Relaxed structures from a DFT study of Ge on C's site at the coherent twin boundary on (111) in C (Fd-3m)

They can include metastable forms and reference structures, such as a clean host or a free molecule. Learned potentials proposed many of the starting structures, and made any amorphous part.

A guest at one site (C431Ge), relaxed in r2SCAN:
432
Lattice="7.5515 -4.3599 0 0 8.7197 0 0 0 37.0507" pbc="T T T"
C 6.292 -2.18 1.495
C 0.001 0.001 1.493
C 2.517 0 1.496
C 5.033 0.001 1.493
C 7.55 0 1.495
C 1.258 2.18 1.496
C 3.775 2.18 1.496
C 6.293 2.18 1.495
C 2.517 4.358 1.493
C 5.035 4.36 1.495
C 1.258 6.539 1.495
C 3.775 6.539 1.495
C 5.034 -2.907 2.009
C 1.258 -0.727 2.008
C 3.775 -0.727 2.008
C 6.289 -0.725 2.005
C 0 1.453 2.008
C 2.517 1.453 2.011
C 5.034 1.453 2.008
C 1.258 3.633 2.008
C 3.776 3.633 2.008
C 6.296 3.635 2.005
C 0 5.813 2.009
C 2.517 5.809 2.005
C 5.034 -2.907 3.549
C 7.549 -2.905 3.547
C 3.775 -0.729 3.547
C 6.287 -0.724 3.542
C 5.036 1.455 3.547
C 1.256 3.634 3.547
C 3.778 3.634 3.547
C 6.298 3.636 3.542
C 0 5.813 3.549
C 2.517 5.807 3.542
C 1.259 7.991 3.547
C 2.517 1.453 3.554
C 6.294 -3.631 4.062
C 5.032 -1.453 4.062
C 7.539 -1.447 4.05
C 1.257 0.726 4.065
C 3.777 0.726 4.065
C 6.291 0.728 4.062
C 2.517 2.908 4.065
C 5.046 2.913 4.05
C 1.257 5.084 4.062
C 3.776 5.084 4.062
C 0.002 7.267 4.062
C 2.517 7.253 4.05
C 6.293 -3.629 5.605
C 5.03 -1.455 5.605
C 7.532 -1.442 5.577
C 1.252 0.723 5.607
C 3.782 0.723 5.607
C 6.292 0.73 5.605
C 2.517 2.914 5.607
C 5.053 2.918 5.577
C 1.255 5.084 5.605
C 3.779 5.084 5.605
C 2.517 7.244 5.577
C 0.003 7.265 5.605
C 6.283 -2.177 6.118
C 2.517 -0.046 6.093
C 5.035 -0.001 6.123
C 7.543 0.006 6.118
C 1.219 2.203 6.093
C 3.815 2.203 6.093
C 6.302 2.183 6.118
C 2.517 4.361 6.123
C 5.042 4.366 6.118
C 7.55 4.359 6.123
C 1.257 6.53 6.118
C 3.777 6.53 6.118
C 2.517 -0.209 7.6
C 1.077 2.284 7.6
C 3.957 2.284 7.6
C 6.258 -2.174 7.672
C 0 0 7.668
C 5.034 0 7.668
C 7.529 0.027 7.672
C 6.327 2.185 7.672
C 2.517 4.359 7.668
C 5.056 4.387 7.672
C 1.246 6.507 7.672
C 3.788 6.507 7.672
C 5.034 -2.907 8.189
C 7.498 -2.887 8.182
C 3.785 -0.783 8.182
C 6.282 -0.721 8.191
Ge 2.517 1.453 8.209
C 5.087 1.473 8.182
C 6.303 3.639 8.191
C 1.214 3.669 8.182
C 3.819 3.669 8.182
C 0 5.813 8.189
C 2.517 5.801 8.191
C 1.249 7.937 8.182
C 5.034 -2.907 9.767
C 7.546 -2.901 9.771
C 3.773 -0.734 9.771
C 6.29 -0.725 9.765
C 5.039 1.459 9.771
C 1.251 3.635 9.771
C 3.783 3.635 9.771
C 6.296 3.635 9.765
C 0 5.813 9.767
C 2.517 5.81 9.765
C 1.26 7.986 9.771
C 2.517 1.453 9.991
C 6.29 -2.178 10.288
C 0 0 10.282
C 2.517 -0.019 10.343
C 5.034 0 10.282
C 7.548 0.001 10.288
C 1.242 2.189 10.343
C 3.792 2.189 10.343
C 6.295 2.182 10.288
C 2.517 4.36 10.282
C 5.037 4.361 10.288
C 1.259 6.536 10.288
C 3.775 6.536 10.288
C 6.29 -2.178 11.834
C 0 0 11.831
C 5.034 0 11.831
C 7.548 0.001 11.834
C 6.295 2.182 11.834
C 2.517 4.36 11.831
C 5.037 4.361 11.834
C 1.259 6.536 11.834
C 3.775 6.536 11.834
C 2.517 -0.023 11.864
C 1.238 2.191 11.864
C 3.795 2.191 11.864
C 6.293 -3.632 12.346
C 5.032 -1.454 12.346
C 6.292 0.728 12.346
C 1.257 5.085 12.346
C 3.776 5.085 12.346
C 0.001 7.266 12.346
C 7.541 -1.448 12.364
C 1.254 0.724 12.359
C 3.78 0.724 12.359
C 2.517 2.912 12.359
C 5.044 2.912 12.364
C 2.517 7.255 12.364
C 6.293 -3.633 13.889
C 5.033 -1.453 13.889
C 7.545 -1.45 13.898
C 1.256 0.725 13.895
C 3.778 0.725 13.895
C 6.292 0.727 13.889
C 2.517 2.909 13.895
C 5.04 2.91 13.898
C 1.258 5.086 13.889
C 3.776 5.086 13.889
C 0.001 7.267 13.889
C 2.517 7.259 13.898
C 5.034 -2.907 14.402
C 7.549 -2.906 14.406
C 3.776 -0.729 14.406
C 6.29 -0.725 14.407
C 2.517 1.453 14.405
C 5.036 1.454 14.406
C 1.257 3.634 14.406
C 3.777 3.634 14.406
C 6.295 3.635 14.407
C 0 5.813 14.402
C 2.517 5.81 14.407
C 1.258 7.991 14.406
C 5.034 -2.907 15.943
C 7.55 -2.906 15.945
C 3.776 -0.728 15.945
C 6.291 -0.726 15.945
C 2.517 1.453 15.944
C 5.035 1.453 15.945
C 1.258 3.634 15.945
C 3.776 3.634 15.945
C 6.294 3.634 15.945
C 0 5.813 15.943
C 2.517 5.811 15.945
C 1.258 7.992 15.945
C 6.292 -2.18 16.457
C 0 0 16.459
C 2.517 0 16.457
C 5.034 0 16.459
C 7.55 0 16.457
C 1.258 2.18 16.457
C 3.776 2.18 16.457
C 6.293 2.18 16.457
C 2.517 4.359 16.459
C 5.035 4.36 16.457
C 1.258 6.539 16.457
C 3.775 6.539 16.457
C 3.776 -2.18 17.997
C 6.292 -2.18 17.997
C 0 0 17.997
C 2.517 0 17.996
C 5.034 0 17.997
C 1.258 2.18 17.996
C 3.775 2.18 17.996
C 6.293 2.18 17.997
C -0.001 4.36 17.997
C 2.517 4.359 17.997
C 5.034 4.36 17.997
C 1.258 6.539 17.997
C 6.293 -3.633 18.51
C 2.517 -1.454 18.509
C 5.034 -1.453 18.51
C 1.258 0.727 18.51
C 3.775 0.727 18.51
C 6.293 0.727 18.51
C 0 2.907 18.509
C 2.517 2.906 18.51
C 5.034 2.907 18.509
C 1.258 5.086 18.51
C 3.776 5.086 18.51
C 0 7.266 18.51
C 6.293 -3.633 20.049
C 2.517 -1.453 20.049
C 5.034 -1.453 20.049
C 1.258 0.727 20.049
C 3.775 0.727 20.049
C 6.293 0.727 20.049
C 0 2.907 20.049
C 2.517 2.906 20.049
C 5.034 2.907 20.049
C 1.258 5.086 20.049
C 3.776 5.086 20.049
C 0 7.266 20.049
C 5.034 -2.907 20.562
C 1.258 -0.727 20.562
C 3.775 -0.727 20.562
C 6.293 -0.727 20.562
C 0 1.453 20.562
C 2.517 1.453 20.562
C 5.034 1.453 20.562
C 1.258 3.633 20.562
C 3.775 3.633 20.562
C 6.293 3.633 20.562
C 0 5.813 20.562
C 2.517 5.813 20.562
C 5.034 -2.907 22.101
C 1.258 -0.727 22.101
C 3.775 -0.727 22.101
C 6.293 -0.727 22.101
C 0 1.453 22.101
C 2.517 1.453 22.101
C 5.034 1.453 22.101
C 1.258 3.633 22.101
C 3.776 3.633 22.101
C 6.293 3.633 22.101
C 0 5.813 22.101
C 2.517 5.813 22.101
C 3.775 -2.18 22.614
C 6.293 -2.18 22.614
C 0 0 22.614
C 2.517 0 22.614
C 5.034 0 22.614
C 1.258 2.18 22.614
C 3.775 2.18 22.614
C 6.293 2.18 22.614
C 0 4.36 22.614
C 2.517 4.36 22.614
C 5.034 4.36 22.614
C 1.258 6.54 22.614
C 3.776 -2.18 24.153
C 6.293 -2.18 24.153
C 0 0 24.153
C 2.517 0 24.153
C 5.034 0 24.153
C 1.258 2.18 24.153
C 3.776 2.18 24.153
C 6.293 2.18 24.153
C 0 4.36 24.153
C 2.517 4.36 24.153
C 5.034 4.36 24.153
C 1.258 6.54 24.153
C 6.293 -3.633 24.666
C 2.517 -1.453 24.666
C 5.034 -1.453 24.666
C 1.258 0.727 24.666
C 3.776 0.727 24.666
C 6.293 0.727 24.666
C 0 2.907 24.666
C 2.517 2.907 24.666
C 5.034 2.907 24.666
C 1.258 5.086 24.666
C 3.776 5.086 24.666
C 0 7.266 24.666
C 6.293 -3.633 26.203
C 2.517 -1.453 26.203
C 5.034 -1.453 26.203
C 1.258 0.727 26.203
C 3.776 0.727 26.203
C 6.293 0.727 26.203
C 0 2.907 26.203
C 2.517 2.907 26.203
C 5.034 2.907 26.203
C 1.258 5.086 26.203
C 3.776 5.086 26.203
C 0 7.266 26.203
C 5.034 -2.907 26.72
C 1.258 -0.727 26.72
C 3.776 -0.727 26.72
C 6.293 -0.727 26.72
C 0 1.453 26.72
C 2.517 1.453 26.72
C 5.034 1.453 26.72
C 1.258 3.633 26.72
C 3.776 3.633 26.72
C 6.293 3.633 26.72
C 0 5.813 26.72
C 2.517 5.813 26.72
C 5.034 -2.907 28.283
C 1.258 -0.727 28.283
C 3.776 -0.727 28.283
C 6.293 -0.727 28.283
C 0 1.453 28.283
C 2.517 1.453 28.283
C 5.034 1.453 28.283
C 1.258 3.633 28.283
C 3.776 3.633 28.283
C 6.293 3.633 28.283
C 0 5.813 28.283
C 2.517 5.813 28.283
C 6.293 -3.633 28.8
C 2.517 -1.453 28.8
C 5.034 -1.453 28.8
C 1.258 0.727 28.8
C 3.776 0.727 28.8
C 6.293 0.727 28.8
C 0 2.907 28.8
C 2.517 2.907 28.8
C 5.034 2.907 28.8
C 1.258 5.086 28.8
C 3.776 5.086 28.8
C 0 7.266 28.8
C 6.293 -3.633 30.337
C 2.517 -1.453 30.337
C 5.034 -1.453 30.337
C 1.258 0.727 30.337
C 3.776 0.727 30.337
C 6.293 0.727 30.337
C 0 2.907 30.337
C 2.517 2.907 30.337
C 5.034 2.907 30.337
C 1.258 5.086 30.337
C 3.776 5.086 30.337
C 0 7.266 30.337
C 3.776 -2.18 30.851
C 6.293 -2.18 30.851
C 0 0 30.851
C 2.517 0 30.85
C 5.034 0 30.851
C 1.258 2.18 30.85
C 3.776 2.18 30.85
C 6.293 2.18 30.851
C 0 4.36 30.851
C 2.517 4.36 30.851
C 5.034 4.36 30.851
C 1.258 6.54 30.851
C 3.776 -2.18 32.389
C 6.293 -2.18 32.389
C 0 0 32.39
C 2.517 0 32.389
C 5.034 0 32.39
C 1.258 2.18 32.389
C 3.776 2.18 32.389
C 6.293 2.18 32.389
C 0 4.36 32.389
C 2.517 4.36 32.39
C 5.034 4.36 32.389
C 1.258 6.54 32.389
C 5.034 -2.907 32.902
C 1.258 -0.727 32.902
C 3.775 -0.727 32.902
C 6.293 -0.727 32.902
C 0 1.453 32.902
C 2.517 1.453 32.902
C 5.034 1.453 32.902
C 1.258 3.633 32.902
C 3.776 3.633 32.902
C 6.293 3.633 32.902
C 0 5.813 32.902
C 2.517 5.813 32.902
C 5.034 -2.907 34.441
C 1.258 -0.727 34.442
C 3.775 -0.727 34.442
C 6.293 -0.727 34.442
C 0 1.453 34.442
C 2.517 1.453 34.441
C 5.034 1.453 34.442
C 1.258 3.633 34.442
C 3.776 3.633 34.442
C 6.293 3.633 34.442
C 0 5.813 34.441
C 2.517 5.813 34.442
C 6.293 -3.633 34.954
C 2.517 -1.453 34.955
C 5.034 -1.453 34.954
C 1.259 0.727 34.954
C 3.775 0.727 34.954
C 6.293 0.727 34.954
C 0 2.906 34.955
C 2.517 2.906 34.954
C 5.034 2.906 34.955
C 1.258 5.086 34.954
C 3.776 5.086 34.954
C 0 7.266 34.954
C 6.293 -3.633 36.493
C 2.517 -1.453 36.494
C 5.034 -1.453 36.493
C 1.259 0.727 36.493
C 3.775 0.727 36.493
C 6.293 0.727 36.493
C 0 2.906 36.494
C 2.517 2.906 36.493
C 5.034 2.906 36.494
C 1.258 5.086 36.493
C 3.776 5.086 36.493
C 0 7.266 36.493
C 3.776 -2.18 37.006
C 6.292 -2.18 37.006
C 0 0 37.005
C 2.517 0 37.007
C 5.033 0 37.005
C 1.259 2.18 37.007
C 3.775 2.18 37.007
C 6.293 2.18 37.006
C 0 4.36 37.006
C 2.517 4.359 37.005
C 5.034 4.36 37.006
C 1.258 6.54 37.006

A guest at one site (C431Ge), relaxed in r2SCAN:
432
Lattice="7.5515 -4.3599 0 0 8.7197 0 0 0 37.0507" pbc="T T T"
C 3.773 -2.178 1.491
C 6.292 -2.179 1.492
C 0 0 1.494
C 2.519 0.001 1.492
C 5.034 0 1.495
C 1.26 2.181 1.492
C 3.778 2.181 1.491
C 6.293 2.178 1.492
C 0 4.357 1.491
C 2.517 4.36 1.495
C 5.033 4.361 1.492
C 1.259 6.538 1.492
C 5.029 -2.903 2.001
C 1.261 -0.728 2.004
C 3.776 -0.726 2.008
C 6.293 -0.727 2.008
C 0 1.456 2.004
C 2.523 1.457 2.001
C 5.035 1.453 2.008
C 1.259 3.633 2.008
C 3.776 3.634 2.008
C 6.291 3.632 2.004
C 0 5.806 2.001
C 2.517 5.813 2.008
C 5.025 -2.901 3.535
C 1.264 -0.73 3.541
C 0 1.459 3.541
C 2.526 1.459 3.535
C 6.288 3.63 3.541
C 0 5.803 3.535
C 3.777 -0.726 3.551
C 6.292 -0.726 3.551
C 5.035 1.452 3.551
C 1.26 3.633 3.551
C 3.775 3.634 3.551
C 2.517 5.812 3.551
C 6.273 -3.621 4.036
C 1.279 0.739 4.036
C 0 7.243 4.036
C 2.52 -1.455 4.065
C 5.033 -1.452 4.064
C 3.777 0.727 4.064
C 6.293 0.725 4.064
C 0 2.91 4.065
C 2.519 2.908 4.064
C 5.032 2.905 4.065
C 1.259 5.085 4.064
C 3.774 5.087 4.064
C 6.278 -3.624 5.559
C 2.523 -1.456 5.613
C 5.036 -1.453 5.612
C 1.274 0.736 5.559
C 3.776 0.725 5.612
C 6.292 0.727 5.612
C 0 2.913 5.613
C 2.516 2.907 5.612
C 5.029 2.904 5.613
C 1.26 5.087 5.612
C 3.776 5.085 5.612
C 0 7.249 5.559
C 0 0 5.907
C 3.782 -2.183 6.131
C 6.295 -2.172 6.126
C 2.523 -0.006 6.126
C 5.034 0 6.128
C 1.256 2.188 6.126
C 3.77 2.176 6.131
C 6.285 2.178 6.126
C 0 4.367 6.131
C 2.517 4.36 6.128
C 5.029 4.354 6.126
C 1.267 6.538 6.126
C 3.786 -2.186 7.681
C 6.281 -2.126 7.691
Ge 0 0 7.68
C 2.57 -0.017 7.691
C 5.034 0 7.678
C 6.252 2.142 7.691
C 1.271 2.234 7.691
C 3.766 2.174 7.681
C 4.981 4.343 7.691
C 0 4.371 7.681
C 2.517 4.36 7.678
C 1.3 6.502 7.691
C 5.035 -2.907 8.207
C 3.812 -0.73 8.197
C 6.277 -0.693 8.196
C 5.013 1.423 8.197
C 2.517 1.453 8.207
C 3.739 3.63 8.197
C 1.274 3.666 8.197
C 0 5.814 8.207
C 2.538 5.783 8.197
C 1.446 -0.835 8.28
C 0 1.669 8.28
C 6.106 3.525 8.28
C 5.037 -2.908 9.779
C 1.299 -0.75 9.805
C 3.787 -0.729 9.775
C 6.289 -0.716 9.775
C 5.027 1.444 9.775
C 0 1.5 9.805
C 2.515 1.452 9.779
C 1.263 3.644 9.775
C 3.764 3.631 9.775
C 6.252 3.61 9.805
C 0 5.816 9.779
C 2.525 5.804 9.775
C 3.78 -2.182 10.293
C 6.288 -2.167 10.309
C 0 0 10.288
C 2.532 -0.002 10.309
C 5.034 0 10.297
C 1.264 2.193 10.309
C 3.772 2.178 10.293
C 6.284 2.169 10.309
C 0 4.364 10.293
C 2.517 4.36 10.297
C 5.02 4.358 10.309
C 1.268 6.528 10.309
C 3.776 -2.18 11.837
C 6.288 -2.174 11.842
C 0 0 11.83
C 2.525 0.001 11.842
C 5.034 0 11.839
C 1.264 2.186 11.842
C 3.775 2.18 11.837
C 6.291 2.173 11.842
C 0 4.36 11.837
C 2.517 4.36 11.839
C 5.027 4.361 11.842
C 1.261 6.533 11.842
C 6.291 -3.632 12.348
C 1.261 0.728 12.348
C 0 7.264 12.348
C 2.519 -1.454 12.352
C 5.032 -1.452 12.354
C 3.778 0.728 12.354
C 6.293 0.724 12.354
C 0 2.909 12.352
C 2.519 2.908 12.354
C 5.033 2.905 12.352
C 1.259 5.084 12.354
C 3.773 5.088 12.354
C 6.293 -3.633 13.889
C 2.518 -1.454 13.891
C 5.033 -1.453 13.892
C 1.259 0.727 13.889
C 3.777 0.727 13.892
C 6.293 0.725 13.892
C 0 2.907 13.891
C 2.519 2.907 13.892
C 5.034 2.906 13.891
C 1.259 5.085 13.892
C 3.775 5.087 13.892
C 0 7.266 13.889
C 5.034 -2.906 14.404
C 1.259 -0.727 14.402
C 3.776 -0.726 14.405
C 6.293 -0.727 14.405
C 0 1.453 14.402
C 2.518 1.454 14.404
C 5.035 1.453 14.405
C 1.259 3.633 14.405
C 3.776 3.634 14.405
C 6.293 3.633 14.402
C 0 5.813 14.404
C 2.517 5.813 14.405
C 5.035 -2.907 15.943
C 1.259 -0.727 15.942
C 3.776 -0.726 15.944
C 6.293 -0.727 15.944
C 0 1.453 15.942
C 2.517 1.453 15.943
C 5.035 1.453 15.944
C 1.259 3.633 15.944
C 3.776 3.633 15.944
C 6.293 3.633 15.942
C 0 5.813 15.943
C 2.517 5.813 15.944
C 3.776 -2.18 16.456
C 6.293 -2.18 16.456
C 0 0 16.455
C 2.517 0 16.456
C 5.034 0 16.457
C 1.259 2.18 16.456
C 3.776 2.18 16.456
C 6.293 2.18 16.456
C 0 4.36 16.456
C 2.517 4.36 16.457
C 5.035 4.36 16.456
C 1.259 6.54 16.456
C 3.776 -2.18 17.995
C 6.293 -2.18 17.995
C 0 0 17.995
C 2.517 0 17.995
C 5.034 0 17.995
C 1.259 2.18 17.995
C 3.776 2.18 17.995
C 6.293 2.18 17.995
C 0 4.36 17.995
C 2.517 4.36 17.995
C 5.035 4.36 17.995
C 1.259 6.54 17.995
C 6.293 -3.633 18.508
C 2.517 -1.453 18.508
C 5.034 -1.453 18.508
C 1.259 0.727 18.508
C 3.776 0.727 18.508
C 6.293 0.727 18.508
C 0 2.907 18.508
C 2.517 2.907 18.508
C 5.034 2.907 18.508
C 1.259 5.087 18.508
C 3.776 5.087 18.508
C 0 7.267 18.508
C 6.293 -3.633 20.047
C 2.517 -1.453 20.047
C 5.034 -1.453 20.047
C 1.259 0.727 20.047
C 3.776 0.727 20.047
C 6.293 0.727 20.047
C 0 2.907 20.047
C 2.517 2.907 20.047
C 5.034 2.907 20.047
C 1.259 5.087 20.047
C 3.776 5.087 20.047
C 0 7.267 20.047
C 5.034 -2.907 20.56
C 1.259 -0.727 20.56
C 3.776 -0.727 20.56
C 6.293 -0.727 20.56
C 0 1.453 20.56
C 2.517 1.453 20.56
C 5.034 1.453 20.56
C 1.259 3.633 20.56
C 3.776 3.633 20.56
C 6.293 3.633 20.56
C 0 5.813 20.56
C 2.517 5.813 20.56
C 5.034 -2.907 22.099
C 1.259 -0.727 22.099
C 3.776 -0.727 22.099
C 6.293 -0.727 22.099
C 0 1.453 22.099
C 2.517 1.453 22.099
C 5.034 1.453 22.099
C 1.259 3.633 22.099
C 3.776 3.633 22.099
C 6.293 3.633 22.099
C 0 5.813 22.099
C 2.517 5.813 22.099
C 3.776 -2.18 22.612
C 6.293 -2.18 22.612
C 0 0 22.612
C 2.517 0 22.612
C 5.034 0 22.612
C 1.259 2.18 22.612
C 3.776 2.18 22.612
C 6.293 2.18 22.612
C 0 4.36 22.612
C 2.517 4.36 22.612
C 5.034 4.36 22.612
C 1.259 6.54 22.612
C 3.776 -2.18 24.151
C 6.293 -2.18 24.151
C 0 0 24.151
C 2.517 0 24.151
C 5.034 0 24.151
C 1.259 2.18 24.151
C 3.776 2.18 24.151
C 6.293 2.18 24.151
C 0 4.36 24.151
C 2.517 4.36 24.151
C 5.034 4.36 24.151
C 1.259 6.54 24.151
C 6.293 -3.633 24.664
C 2.517 -1.453 24.664
C 5.034 -1.453 24.664
C 1.259 0.727 24.664
C 3.776 0.727 24.664
C 6.293 0.727 24.664
C 0 2.907 24.664
C 2.517 2.907 24.664
C 5.034 2.907 24.664
C 1.259 5.087 24.664
C 3.776 5.087 24.664
C 0 7.266 24.664
C 6.293 -3.633 26.202
C 2.517 -1.453 26.202
C 5.034 -1.453 26.202
C 1.259 0.727 26.202
C 3.776 0.727 26.202
C 6.293 0.727 26.202
C 0 2.907 26.202
C 2.517 2.907 26.202
C 5.034 2.907 26.202
C 1.259 5.087 26.202
C 3.776 5.087 26.202
C 0 7.266 26.202
C 5.034 -2.906 26.718
C 1.259 -0.727 26.718
C 3.776 -0.727 26.718
C 6.293 -0.727 26.718
C 0 1.453 26.718
C 2.517 1.453 26.718
C 5.034 1.453 26.718
C 1.259 3.633 26.718
C 3.776 3.633 26.718
C 6.293 3.633 26.718
C 0 5.813 26.718
C 2.517 5.813 26.718
C 5.034 -2.906 28.281
C 1.259 -0.727 28.281
C 3.776 -0.727 28.281
C 6.293 -0.727 28.281
C 0 1.453 28.281
C 2.517 1.453 28.281
C 5.034 1.453 28.281
C 1.259 3.633 28.281
C 3.776 3.633 28.281
C 6.293 3.633 28.281
C 0 5.813 28.281
C 2.517 5.813 28.281
C 6.293 -3.633 28.798
C 2.517 -1.453 28.798
C 5.035 -1.453 28.798
C 1.259 0.727 28.798
C 3.776 0.727 28.798
C 6.293 0.727 28.798
C 0 2.907 28.798
C 2.517 2.907 28.798
C 5.035 2.907 28.798
C 1.259 5.087 28.798
C 3.776 5.087 28.798
C 0 7.266 28.798
C 6.293 -3.633 30.335
C 2.517 -1.453 30.335
C 5.035 -1.453 30.335
C 1.259 0.727 30.335
C 3.776 0.727 30.335
C 6.293 0.727 30.335
C 0 2.907 30.335
C 2.517 2.907 30.335
C 5.035 2.907 30.335
C 1.259 5.087 30.335
C 3.776 5.087 30.335
C 0 7.266 30.335
C 3.776 -2.18 30.849
C 6.293 -2.18 30.849
C 0 0 30.848
C 2.517 0 30.849
C 5.035 0 30.848
C 1.259 2.18 30.849
C 3.776 2.18 30.849
C 6.293 2.18 30.849
C 0 4.36 30.849
C 2.517 4.36 30.848
C 5.035 4.36 30.849
C 1.259 6.54 30.849
C 3.776 -2.18 32.387
C 6.293 -2.18 32.387
C 0 0 32.387
C 2.517 0 32.387
C 5.035 0 32.387
C 1.259 2.18 32.387
C 3.776 2.18 32.387
C 6.293 2.18 32.387
C 0 4.36 32.387
C 2.517 4.36 32.387
C 5.035 4.36 32.387
C 1.259 6.54 32.387
C 5.034 -2.906 32.9
C 1.259 -0.727 32.9
C 3.776 -0.727 32.9
C 6.293 -0.727 32.9
C 0 1.453 32.9
C 2.517 1.453 32.9
C 5.035 1.453 32.9
C 1.259 3.633 32.9
C 3.776 3.633 32.9
C 6.293 3.633 32.9
C 0 5.813 32.9
C 2.517 5.813 32.9
C 5.034 -2.906 34.44
C 1.259 -0.727 34.439
C 3.776 -0.726 34.439
C 6.293 -0.727 34.439
C 0 1.453 34.439
C 2.517 1.453 34.44
C 5.035 1.453 34.439
C 1.259 3.633 34.439
C 3.776 3.633 34.439
C 6.293 3.633 34.439
C 0 5.813 34.44
C 2.517 5.813 34.439
C 6.293 -3.633 34.953
C 2.517 -1.453 34.952
C 5.034 -1.453 34.952
C 1.259 0.727 34.953
C 3.776 0.727 34.952
C 6.293 0.726 34.952
C 0 2.906 34.952
C 2.518 2.907 34.952
C 5.035 2.907 34.952
C 1.259 5.086 34.952
C 3.776 5.087 34.952
C 0 7.266 34.953
C 6.293 -3.633 36.492
C 2.517 -1.453 36.49
C 5.034 -1.453 36.491
C 1.259 0.727 36.492
C 3.777 0.727 36.491
C 6.293 0.726 36.491
C 0 2.906 36.49
C 2.518 2.907 36.491
C 5.035 2.907 36.49
C 1.259 5.086 36.491
C 3.775 5.087 36.491
C 0 7.266 36.492
C 3.774 -2.179 37.003
C 6.293 -2.179 37.004
C 0 0 37.005
C 2.518 0 37.004
C 5.035 0 37.005
C 1.259 2.181 37.004
C 3.778 2.181 37.003
C 6.293 2.179 37.004
C 0 4.358 37.003
C 2.517 4.36 37.005
C 5.034 4.36 37.004
C 1.259 6.539 37.004
